Relaxed point defects in Na3CaMg5Al3P8 (P1)

Each is one defect in a periodic cell, named by the atoms that it adds and removes. Nearby atoms may have rearranged, and its site needn't be the most stable one. Unless it was free, the lattice is the bulk crystal's, which may come from another functional.

Al in place of one P atom (Al10Ca3Mg15Na9P23, charge -2), relaxed in r2SCAN:
60
Lattice="-7.1532 0.0292 -7.0452 -0.0098 8.2938 -7.0447 7.1957 -8.2888 -7.0037" pbc="T T T"
Al -0.556 -1.014 -18.468
Al -3.043 3.165 -16.759
Mg 0.72 -3.098 -16.617
Al 0.659 1.087 -16.579
P -0.551 -0.969 -16.006
P -0.776 3.072 -15.936
P -4.097 5.144 -15.935
Al 2.947 1.126 -15.602
Ca -1.76 -3.102 -14.085
Na 1.793 -1.118 -14.06
Na -1.771 1.06 -14.072
Ca -1.81 5.18 -14.082
Na 1.854 -5.206 -14.002
P 4.187 -5.142 -12.184
P 0.566 -3.011 -12.186
P 4.375 -1.063 -12.218
P -2.804 -1.03 -12.241
P -3.02 3.139 -12.192
P -6.599 5.322 -12.244
P 0.578 -7.339 -12.077
P 0.52 0.94 -12.07
Mg 3.008 1.011 -11.796
Mg -4.157 1 -11.609
Mg -0.622 3.115 -11.551
Mg -0.591 -5.195 -11.49
Mg 3.032 -3.064 -11.485
Mg -4.154 5.273 -11.547
Mg 3.031 -7.273 -11.354
Al -0.568 -1.059 -11.444
Al 0.593 1.081 -9.665
Al -3.031 3.084 -9.725
Al 4.15 -5.218 -9.596
Mg 0.67 -3.165 -9.566
Mg -2.973 -0.971 -9.601
Mg 4.165 -0.94 -9.625
Mg 0.637 5.147 -9.607
Mg -2.983 7.303 -9.576
P -0.509 -0.955 -8.974
P -4.258 1.148 -8.988
P 2.875 1.188 -9.005
P -0.478 7.324 -9.026
P 6.569 -5.224 -8.904
P 3.113 -3.119 -8.872
P -0.712 3.025 -8.934
P -4.03 5.05 -8.926
Na 1.839 -1.018 -7.074
Na 5.502 -7.264 -6.979
Na 1.759 -5.042 -6.984
Na -5.334 -0.952 -7.009
Na -1.849 1.086 -6.977
Na 1.796 3.109 -7.02
Ca -1.802 5.178 -7.004
P -2.804 -1.037 -5.259
P 0.547 -3.009 -5.191
P 4.171 -5.118 -5.105
P 0.543 0.951 -5.062
Mg 2.984 -3.042 -4.488
Mg -0.634 3.143 -4.492
Al -0.597 -1.05 -4.444
Al 0.593 1.086 -2.624

Al in place of one Na atom (Al10Ca3Mg15Na8P24, charge +2), relaxed in r2SCAN:
60
Lattice="-7.1532 0.0292 -7.0452 -0.0098 8.2938 -7.0447 7.1957 -8.2888 -7.0037" pbc="T T T"
Al -0.567 -1.003 -18.502
Al 0.572 1.11 -16.698
Al -3.034 3.105 -16.737
Mg 0.727 -3.043 -16.619
P -0.499 -0.921 -16.028
P 2.894 1.171 -16.013
P -0.706 3.032 -15.961
P -4.056 5.105 -15.893
Na 1.782 -5.164 -14.073
Na 1.813 -0.991 -14.064
Na -1.776 1.04 -14.058
Ca -1.789 -3.083 -14.033
Na 5.353 1.078 -13.994
Na 1.805 3.11 -14.032
P 4.286 -5.227 -12.262
P 0.57 -3.017 -12.254
P -6.573 5.379 -12.281
P -2.829 -1.031 -12.225
P 4.352 -1.049 -12.25
P -3.014 3.201 -12.159
P 0.553 -7.304 -12.098
P 0.543 0.921 -12.03
Mg -4.154 1.034 -11.662
Mg 2.957 -7.262 -11.556
Mg 3.011 -3.056 -11.581
Mg 2.999 0.988 -11.563
Mg -4.137 5.363 -11.635
Mg -0.624 -5.149 -11.541
Al -0.581 -1.081 -11.45
Mg -0.652 3.024 -11.509
Al 4.193 -5.238 -9.655
Al -3.104 3.106 -9.715
Mg 0.687 -3.19 -9.628
Mg 4.193 -0.995 -9.613
Mg -2.974 -0.938 -9.566
Al 0.603 0.974 -9.595
Mg -2.969 7.404 -9.592
Mg 0.654 5.063 -9.49
P 3.146 -3.247 -8.97
P -0.497 -1.034 -8.957
P -4.37 1.175 -9.048
P -4.019 5.176 -8.987
P -0.528 7.325 -9.023
P 6.489 -5.241 -8.911
P 2.891 1.126 -8.921
P -0.879 2.748 -8.633
Ca -1.706 -3.142 -7.078
Na 1.86 -1.101 -7.064
Na -5.365 -0.936 -7.101
Na 1.87 3.124 -7.014
Ca -1.785 5.251 -7.042
Al -1.619 1.318 -6.421
P -2.677 -0.803 -5.427
P 0.47 0.969 -5.157
P 4.132 -5.164 -5.114
P 0.529 -3.091 -5.063
Mg 2.995 -3.062 -4.426
Al -0.532 -1.101 -4.406
Mg -0.522 3.259 -4.445
Al 0.507 1.093 -2.602

Al in place of one Na atom (Al10Ca3Mg15Na8P24, charge +1, atomic moments summing to 0.4 μB), loosely relaxed in r2SCAN:
60
Lattice="-7.1532 0.0292 -7.0452 -0.0098 8.2938 -7.0447 7.1957 -8.2888 -7.0037" pbc="T T T"
Al -0.569 -1.017 -18.491
Al 0.576 1.109 -16.683
Al -3.027 3.116 -16.744
Mg 0.708 -3.072 -16.607
P -0.501 -0.924 -16.021
P 2.893 1.162 -15.994
P -0.698 3.047 -15.964
P -4.046 5.12 -15.918
Na 1.799 -5.173 -14.07
Na 1.815 -0.995 -14.07
Ca -1.779 -3.082 -14.032
Na -1.773 1.06 -14.046
Na 5.361 1.071 -14.01
Na 1.804 3.113 -14.037
P 0.577 -3.014 -12.252
P -6.59 5.354 -12.252
P 4.252 -5.244 -12.222
P 4.355 -1.058 -12.247
P -2.815 -1.017 -12.231
P -3.012 3.175 -12.175
P 0.549 -7.316 -12.082
P 0.546 0.945 -12.055
Mg 3.019 -3.07 -11.572
Mg -4.176 1.03 -11.641
Mg 2.999 0.988 -11.572
Mg -4.16 5.294 -11.572
Mg 2.954 -7.293 -11.531
Mg -0.611 -5.146 -11.536
Al -0.563 -1.061 -11.456
Mg -0.621 3.098 -11.513
Al 4.182 -5.232 -9.664
Al -3.047 3.11 -9.716
Mg 0.686 -3.159 -9.622
Mg 4.188 -0.991 -9.61
Mg -2.952 -0.926 -9.568
Al 0.594 1.048 -9.616
Mg 0.661 5.095 -9.562
Mg -2.981 7.351 -9.599
P -0.479 -0.992 -8.989
P -4.33 1.179 -9.022
P -0.519 7.333 -9.007
P 6.482 -5.251 -8.906
P 3.144 -3.239 -8.946
P 2.899 1.139 -8.94
P -4.047 5.135 -8.933
P -0.752 2.964 -8.83
Ca -1.728 -3.115 -7.053
Na 1.833 -1.058 -7.063
Na -5.349 -0.968 -7.079
Ca -1.765 5.204 -7.062
Na 1.829 3.129 -7.027
Al -1.746 1.168 -6.446
P -2.76 -0.938 -5.262
P 4.144 -5.163 -5.118
P 0.561 -3.029 -5.15
P 0.442 0.962 -5.13
Mg 3.007 -3.047 -4.453
Mg -0.557 3.217 -4.46
Al -0.548 -1.101 -4.391
Al 0.541 1.088 -2.609

Al in place of one Ca atom (Al10Ca2Mg15Na9P24, charge +1), relaxed in r2SCAN:
60
Lattice="-7.1532 0.0292 -7.0452 -0.0098 8.2938 -7.0447 7.1957 -8.2888 -7.0037" pbc="T T T"
Al -0.466 -1.078 -18.516
Al -3.026 3.105 -16.762
Al 0.615 1.128 -16.704
Mg 0.745 -3.114 -16.583
P 2.939 1.217 -16.057
P -0.453 -0.926 -16.045
P -0.706 3.035 -15.956
P -4.056 5.087 -15.928
Na 1.739 -0.965 -14.074
Na 1.713 -5.241 -14.029
Ca -1.768 -3.104 -14.005
Na -1.784 1.073 -14.031
Na 1.794 3.12 -14.03
Ca -1.766 5.188 -14.046
Al 4.516 -3.205 -13.712
P 4.432 -1.212 -12.357
P 4.16 -5.054 -12.245
P 0.544 -2.995 -12.206
P -2.824 -1.037 -12.238
P -6.498 5.305 -12.172
P 0.569 -7.325 -12.086
P 0.566 0.933 -12.1
P -2.965 3.154 -12.136
Mg 3.031 -7.295 -11.625
Mg 3.02 0.939 -11.639
Mg -4.144 1.027 -11.598
Mg -4.083 5.272 -11.572
Mg -0.611 -5.164 -11.523
Al -0.595 -1.036 -11.451
Mg -0.554 3.14 -11.521
Mg 2.888 -3.023 -11.379
Al 0.613 1.068 -9.654
Al -2.933 3.06 -9.687
Al 4.191 -5.124 -9.644
Mg -2.994 -0.979 -9.598
Mg -2.895 7.358 -9.594
Mg 0.609 -3.141 -9.543
Mg 4.248 -1.018 -9.543
Mg 0.603 5.17 -9.516
P -0.515 -0.947 -8.987
P 2.935 1.096 -9.018
P -4.258 1.19 -8.96
P 6.492 -5.218 -8.934
P 3.101 -3.18 -8.851
P -0.66 3.015 -8.896
P -3.904 5.094 -8.739
Na -5.362 -1.022 -7.07
Na -1.764 1.04 -7.055
Na 5.454 -7.247 -7.035
Na 1.816 -1.002 -7.021
Na 1.807 3.112 -7.017
P 0.562 -2.984 -5.175
P -2.779 -1.009 -5.195
P 4.154 -5.199 -5.142
P 0.559 0.999 -5.099
Mg -0.589 3.184 -4.581
Mg 2.975 -3.079 -4.47
Al -0.527 -1.011 -4.428
Al 0.613 1.117 -2.667
P -0.448 -0.878 -1.979

Al in place of one Mg atom (Al19Ca6Mg29Na18P48, charge +1), relaxed in r2SCAN:
120
Lattice="-7.1957 8.2888 7.0037 7.1739 -8.3116 7.0587 14.2966 8.2355 7.0457" pbc="T T T"
P 0.528 0.921 1.997
Mg 2.964 0.98 2.504
Al 0.567 1.052 4.432
Al 4.122 3.035 4.412
Mg 4.174 -1.006 4.481
Mg 0.602 5.114 4.525
Mg 7.805 5.095 4.497
P 6.645 -0.996 5.103
P 2.88 1.127 5.136
P 3.076 5.073 5.088
P 3.111 -3.219 5.195
P -0.721 3.003 5.16
P 6.43 2.99 5.169
P -4.081 5.079 5.165
Na 1.804 -1.06 7.045
Na 8.976 -1.047 7.035
Na 8.961 7.217 7.049
Na -5.388 7.255 7.008
Na 1.762 7.273 7.041
Ca 5.384 -3.166 7.058
Na 5.349 0.994 7.078
Na 1.754 3.056 7.073
Na 8.951 3.062 7.067
Ca -1.838 5.148 7.062
Ca 5.378 5.142 7.076
Ca 12.518 5.112 7.073
P 4.292 7.208 8.841
P 11.403 -1.189 8.947
P 4.381 -1.103 8.879
P 4.115 3.097 8.915
P 7.673 5.238 8.89
P 14.836 5.21 8.909
P 0.503 5.262 8.865
P 11.468 7.179 8.875
P -2.871 7.252 8.851
P 11.229 -5.103 9.007
P 7.854 -3.044 8.97
P 0.532 0.906 9.022
P 7.685 0.907 9.037
P 11.283 3.056 8.953
P 0.466 9.225 9.01
P 7.671 9.183 9.023
Mg 2.997 0.94 9.51
Mg 10.136 9.227 9.517
Mg 2.943 9.253 9.495
Mg 6.579 -5.218 9.607
Mg 2.985 -3.085 9.584
Mg 10.122 0.943 9.555
Mg 13.685 3.048 9.591
Mg -0.645 3.079 9.551
Mg 6.516 3.078 9.569
Mg -4.216 5.23 9.559
Mg 2.95 5.203 9.561
Mg 10.122 5.176 9.581
Al -0.63 7.213 9.63
Al 6.539 7.194 9.639
Al 10.169 -3.1 9.685
Al 13.713 -1.154 9.707
Al 6.61 -1.085 9.686
Al 13.703 7.157 9.664
Al 11.274 3.043 11.411
Al 18.425 3.017 11.419
Al 4.099 3.057 11.379
Al 0.539 9.33 11.443
Al 4.083 11.34 11.377
Al 11.253 11.327 11.399
Mg 4.174 -1.03 11.513
Al 0.571 1.044 11.451
Al 7.73 1.047 11.476
Al 14.88 1.013 11.492
Mg 0.618 5.104 11.489
Mg 7.788 5.097 11.511
Mg 14.95 5.069 11.537
Mg 11.302 7.246 11.509
Mg 4.133 7.267 11.474
Al 7.714 9.323 11.455
Mg 7.763 13.372 11.505
Mg 11.33 -0.99 11.581
P 6.646 -0.993 12.144
P 2.883 1.113 12.141
P 6.602 7.285 12.119
P 13.776 7.261 12.136
P 2.843 9.395 12.131
P 10.02 9.387 12.149
P 13.791 -1.032 12.163
P 10.029 1.113 12.181
P 17.186 1.079 12.175
P -0.734 2.996 12.172
P 6.422 2.984 12.19
P 13.592 2.96 12.209
P 3.068 5.048 12.198
P 10.234 5.029 12.22
P 6.405 11.261 12.176
P 3.049 13.33 12.197
Ca 5.348 5.136 14.047
Na 5.317 1.004 14.086
Na 12.501 1.006 14.135
Na 19.664 0.963 14.135
Na 16.102 3.035 14.115
Na 1.749 3.058 14.057
Na 8.924 3.067 14.107
Ca 12.502 5.105 14.113
Na 8.938 7.207 14.064
Na 5.301 9.284 14.083
Na 12.464 9.257 14.113
Na 8.904 11.339 14.088
P 7.651 5.219 15.922
P 14.836 5.205 15.938
P 11.451 7.178 15.908
P 11.271 3.07 15.982
P 18.478 3.058 15.999
P 11.241 11.352 15.971
P 7.604 9.131 16.059
Mg 10.088 9.205 16.548
Mg 13.676 3.043 16.618
Mg 6.491 3.086 16.618
Mg 10.109 5.176 16.617
Al 13.694 7.153 16.693
Mg 11.293 7.238 18.542
P 13.765 7.253 19.165

Ca in place of one Na atom (Al18Ca7Mg30Na17P48, charge +1), relaxed in r2SCAN:
120
Lattice="-7.1957 8.2888 7.0037 7.1739 -8.3116 7.0587 14.2966 8.2355 7.0457" pbc="T T T"
P 0.516 0.936 1.988
Mg 2.945 0.969 2.521
Al 0.563 1.067 4.426
Al 4.126 3.053 4.369
Mg 4.176 -1 4.489
Mg 0.633 5.121 4.481
Mg 7.81 5.128 4.494
P 6.648 -0.98 5.086
P 2.881 1.128 5.121
P -0.725 3.015 5.149
P 3.112 -3.21 5.176
P 6.443 2.999 5.155
P 3.094 5.047 5.156
P -4.087 5.07 5.161
Na 1.791 -1.046 7.038
Ca -1.823 5.107 7.045
Na -5.414 7.24 7.007
Na 1.819 7.232 7.016
Na 8.955 7.225 7.044
Ca 5.365 -3.165 7.077
Na 8.979 -1.051 7.051
Na 5.335 1.017 7.071
Na 1.78 3.086 7.057
Na 8.956 3.076 7.06
Ca 12.514 5.117 7.078
Ca 5.358 5.152 7.064
P -2.859 7.247 8.824
P 11.324 -5.235 8.931
P 7.695 -3.031 8.921
P 4.323 -1.082 8.871
P 11.489 -1.097 8.886
P 4.121 3.103 8.943
P 11.287 3.081 8.947
P 7.671 5.235 8.903
P 14.842 5.226 8.905
P 0.512 5.259 8.872
P 4.296 7.213 8.851
P 11.465 7.187 8.875
P 0.541 0.921 9.048
P 7.69 0.904 9.035
P 0.473 9.212 8.967
P 7.662 9.179 9.019
Mg 10.157 0.944 9.528
Mg 2.995 0.959 9.516
Mg -4.215 5.222 9.548
Mg 10.119 9.22 9.517
Mg 2.956 9.253 9.482
Mg 6.536 -5.202 9.591
Mg 2.963 -3.093 9.572
Mg 10.146 -3.105 9.584
Al 6.558 -1.08 9.649
Mg -0.634 3.088 9.567
Mg 6.525 3.074 9.565
Mg 13.69 3.059 9.585
Mg 2.954 5.215 9.567
Mg 10.121 5.185 9.583
Al -0.612 7.196 9.636
Al 6.537 7.193 9.646
Al 13.732 -1.099 9.678
Al 13.7 7.169 9.661
Al 11.277 3.046 11.401
Al 18.439 3.026 11.419
Al 4.104 3.08 11.382
Al 0.533 9.346 11.436
Al 4.083 11.346 11.369
Al 11.243 11.316 11.388
Mg 4.148 -1.058 11.476
Mg 11.334 -1.038 11.517
Al 0.57 1.047 11.476
Al 7.763 1.037 11.451
Al 14.9 1.028 11.483
Mg 0.623 5.106 11.504
Mg 7.796 5.11 11.522
Mg 14.947 5.079 11.531
Mg 4.137 7.276 11.483
Mg 11.303 7.251 11.509
Al 7.709 9.322 11.452
Mg 7.756 13.37 11.5
P 13.8 -1.007 12.15
P 6.606 7.287 12.12
P 13.776 7.271 12.134
P 2.831 9.404 12.108
P 10.012 9.384 12.149
P 6.623 -0.975 12.158
P 2.914 1.115 12.175
P 10.043 1.099 12.164
P 17.206 1.093 12.177
P -0.723 2.998 12.184
P 6.436 2.974 12.207
P 13.596 2.969 12.202
P 10.238 5.033 12.221
P 3.073 5.055 12.21
P 6.403 11.263 12.173
P 3.058 13.338 12.194
Ca 5.327 1.005 14.096
Na 12.501 0.995 14.118
Na 19.642 0.967 14.134
Na 16.097 3.037 14.108
Na 1.74 3.086 14.087
Na 8.969 3.083 14.096
Ca 12.505 5.11 14.107
Ca 5.358 5.177 14.083
Na 8.947 7.224 14.072
Na 5.314 9.296 14.092
Na 12.475 9.269 14.109
Na 8.909 11.334 14.085
P 7.675 5.245 15.921
P 14.825 5.209 15.934
P 11.465 7.187 15.907
P 18.435 3.048 15.992
P 11.273 3.076 15.975
P 11.261 11.358 15.968
P 7.656 9.177 16.053
Mg 10.113 9.217 16.55
Mg 13.675 3.04 16.612
Mg 6.533 3.109 16.627
Mg 10.12 5.186 16.616
Al 13.7 7.16 16.696
Mg 11.298 7.246 18.542
P 13.771 7.256 19.17

Na in place of one Ca atom (Al18Ca5Mg30Na19P48, charge -1), relaxed in r2SCAN:
120
Lattice="-7.1957 8.2888 7.0037 7.1739 -8.3116 7.0587 14.2966 8.2355 7.0457" pbc="T T T"
P 0.521 0.92 1.997
Mg 2.977 0.955 2.508
Al 0.572 1.056 4.432
Al 4.104 3.056 4.358
Mg 4.174 -1.012 4.482
Mg 0.653 5.125 4.462
Mg 7.793 5.104 4.477
P 6.644 -0.981 5.095
P 2.868 1.109 5.143
P -0.719 3.013 5.142
P 3.101 -3.231 5.19
P 6.437 2.99 5.159
P -4.078 5.083 5.158
P 3.086 5.06 5.179
Na 9.012 -1.071 7.047
Na 1.805 -1.034 7.034
Ca -1.808 5.164 7.042
Na 8.931 7.213 7.034
Na -5.38 7.267 7.007
Na 1.794 7.25 7.022
Ca 5.386 -3.141 7.074
Na 5.336 1.025 7.069
Na 1.798 3.099 7.054
Na 8.932 3.062 7.062
Ca 5.348 5.135 7.059
Ca 12.501 5.103 7.083
P -2.868 7.218 8.848
P 7.709 -3.046 8.899
P 4.326 -1.072 8.87
P 11.48 -1.069 8.911
P 4.122 3.101 8.929
P 7.666 5.244 8.894
P 14.833 5.218 8.907
P 0.504 5.263 8.859
P 4.305 7.211 8.857
P 11.456 7.186 8.875
P 11.277 -5.244 9.002
P 0.524 0.926 9.019
P 7.691 0.891 9.015
P 11.274 3.09 8.957
P 0.493 9.21 9.008
P 7.675 9.205 8.99
Mg 10.145 0.94 9.542
Mg 2.988 0.972 9.518
Mg 2.958 9.233 9.51
Mg 10.126 9.232 9.51
Mg 6.555 -5.205 9.582
Mg 2.978 -3.073 9.578
Mg 10.185 -3.098 9.564
Mg 13.677 3.048 9.588
Mg -0.64 3.099 9.553
Mg 6.525 3.066 9.575
Mg -4.212 5.217 9.555
Mg 2.954 5.207 9.576
Mg 10.093 5.188 9.594
Al -0.623 7.215 9.626
Al 6.548 7.209 9.642
Al 6.573 -1.097 9.651
Al 13.712 -1.133 9.656
Al 13.693 7.166 9.663
Al 11.256 3.049 11.413
Al 18.434 3.015 11.418
Al 4.117 3.08 11.403
Al 7.719 9.334 11.429
Al 0.543 9.352 11.436
Al 4.083 11.341 11.381
Al 11.255 11.326 11.387
Mg 4.169 -1.01 11.504
Mg 11.321 -1.026 11.51
Al 7.723 1.042 11.455
Al 14.886 1.005 11.479
Al 0.573 1.057 11.454
Mg 0.626 5.116 11.492
Mg 14.942 5.069 11.534
Mg 4.16 7.238 11.522
Mg 11.291 7.243 11.511
Mg 7.762 13.379 11.501
Mg 7.73 5.097 11.553
P 6.637 -1.005 12.124
P 2.872 1.12 12.144
P 6.633 7.334 12.087
P 13.764 7.259 12.136
P 2.855 9.4 12.133
P 10.024 9.39 12.142
P 13.795 -1.014 12.155
P 10.026 1.116 12.175
P 17.199 1.079 12.174
P -0.735 3 12.17
P 6.435 2.953 12.169
P 13.589 2.961 12.204
P 3.049 5.047 12.181
P 10.215 5.037 12.227
P 6.411 11.272 12.17
P 3.057 13.332 12.208
Na 5.316 1.037 14.108
Na 12.492 0.984 14.119
Na 19.654 0.97 14.131
Na 16.099 3.032 14.111
Na 1.807 3.09 14.084
Na 8.891 3.07 14.106
Na 5.319 5.117 14.1
Ca 12.485 5.097 14.107
Na 8.892 7.193 14.071
Na 5.312 9.262 14.096
Na 12.471 9.274 14.106
Na 8.91 11.334 14.083
P 7.686 5.231 15.948
P 14.83 5.22 15.931
P 11.457 7.178 15.907
P 11.273 3.069 15.984
P 18.447 3.059 15.99
P 11.251 11.348 15.965
P 7.649 9.171 16.054
Mg 10.102 9.208 16.546
Mg 6.486 3.098 16.569
Mg 13.675 3.051 16.611
Mg 10.1 5.174 16.624
Al 13.695 7.169 16.689
Mg 11.294 7.232 18.542
P 13.767 7.259 19.164

Mg in place of one Al atom (Al17Ca6Mg31Na18P48, charge -1), relaxed in r2SCAN:
120
Lattice="-7.1957 8.2888 7.0037 7.1739 -8.3116 7.0587 14.2966 8.2355 7.0457" pbc="T T T"
P 0.527 0.905 1.905
Mg 2.953 0.971 2.548
Al 4.159 3.045 4.392
Mg 4.208 -0.999 4.5
Mg 0.581 1.061 4.522
Mg 0.608 5.121 4.495
Mg 7.816 5.104 4.489
P 6.684 -1.001 5.107
P 3.109 -3.226 5.197
P 3.031 1.128 5.175
P 6.497 3.003 5.165
P -0.81 3.122 5.199
P -4.131 5.117 5.173
P 3.087 5.052 5.184
Na 1.799 -1.035 7.013
Na 1.78 3.069 7.032
Ca -1.838 5.162 7.045
Na 1.775 7.227 7.028
Na -5.398 7.284 7.023
Ca 5.374 -3.172 7.096
Na 8.964 -1.084 7.063
Na 5.349 1.006 7.056
Na 8.948 3.063 7.067
Ca 5.35 5.121 7.057
Ca 12.524 5.137 7.099
Na 8.958 7.215 7.051
P 7.691 -3.058 8.924
P 4.328 -1.085 8.881
P 11.483 -1.106 8.894
P 4.121 3.097 8.936
P 0.514 5.248 8.878
P 7.667 5.234 8.894
P 14.835 5.209 8.919
P -2.856 7.233 8.866
P 4.302 7.199 8.865
P 11.458 7.182 8.891
P 11.321 -5.212 8.981
P 0.52 0.913 9.017
P 7.686 0.897 9.032
P 11.281 3.075 8.955
P 0.503 9.194 9.015
P 7.668 9.177 9.028
Mg 10.142 0.934 9.536
Mg 2.981 0.953 9.503
Mg -0.65 3.086 9.542
Mg 2.96 9.234 9.513
Mg 10.136 9.229 9.538
Mg 6.55 -5.26 9.633
Mg 2.958 -3.073 9.591
Mg 10.134 -3.121 9.615
Mg 13.687 3.048 9.593
Mg 6.519 3.066 9.571
Mg -4.215 5.235 9.567
Mg 2.951 5.196 9.57
Mg 10.112 5.182 9.593
Al -0.619 7.195 9.639
Al 6.565 -1.102 9.666
Al 13.724 -1.122 9.676
Al 6.541 7.188 9.651
Al 13.719 7.189 9.703
Al 11.261 3.024 11.411
Al 18.429 3.024 11.417
Al 4.103 3.052 11.388
Al 0.564 9.328 11.449
Al 4.09 11.338 11.382
Al 11.232 11.37 11.422
Mg 11.323 -1.051 11.53
Mg 4.155 -1.013 11.509
Al 7.725 1.034 11.468
Al 14.89 1.004 11.485
Al 0.563 1.053 11.451
Mg 14.932 5.047 11.546
Mg 0.624 5.096 11.502
Mg 7.77 5.083 11.521
Mg 11.293 7.22 11.525
Mg 4.141 7.253 11.502
Al 7.716 9.319 11.463
Mg 7.741 13.383 11.498
P 6.628 -0.982 12.137
P 13.801 -1.031 12.149
P 2.871 1.122 12.134
P 6.613 7.282 12.124
P 2.869 9.394 12.145
P 10.03 1.084 12.168
P 17.195 1.078 12.179
P 13.585 2.928 12.207
P -0.738 2.997 12.164
P 6.423 2.977 12.189
P 3.072 5.036 12.215
P 10.205 5.002 12.227
P 13.709 7.138 12.182
P 10.009 9.389 12.164
P 6.405 11.261 12.178
P 3.066 13.335 12.195
Na 5.311 1.003 14.117
Na 12.499 0.978 14.126
Na 19.68 0.961 14.149
Na 1.754 3.03 14.111
Na 8.922 3.04 14.102
Na 16.105 3.037 14.12
Ca 5.33 5.101 14.11
Ca 12.511 5.116 14.072
Na 8.941 7.203 14.071
Na 5.316 9.286 14.099
Na 12.483 9.264 14.069
Na 8.901 11.355 14.097
P 7.671 5.225 15.922
P 14.817 5.205 15.931
P 11.447 7.177 15.9
P 11.27 3.059 15.984
P 18.433 3.064 16.014
P 11.24 11.353 15.972
P 7.65 9.158 16.054
Mg 10.11 9.213 16.546
Mg 13.675 3.04 16.616
Mg 6.524 3.059 16.615
Mg 10.118 5.17 16.611
Al 13.687 7.157 16.681
Mg 11.294 7.24 18.534
P 13.754 7.259 19.15
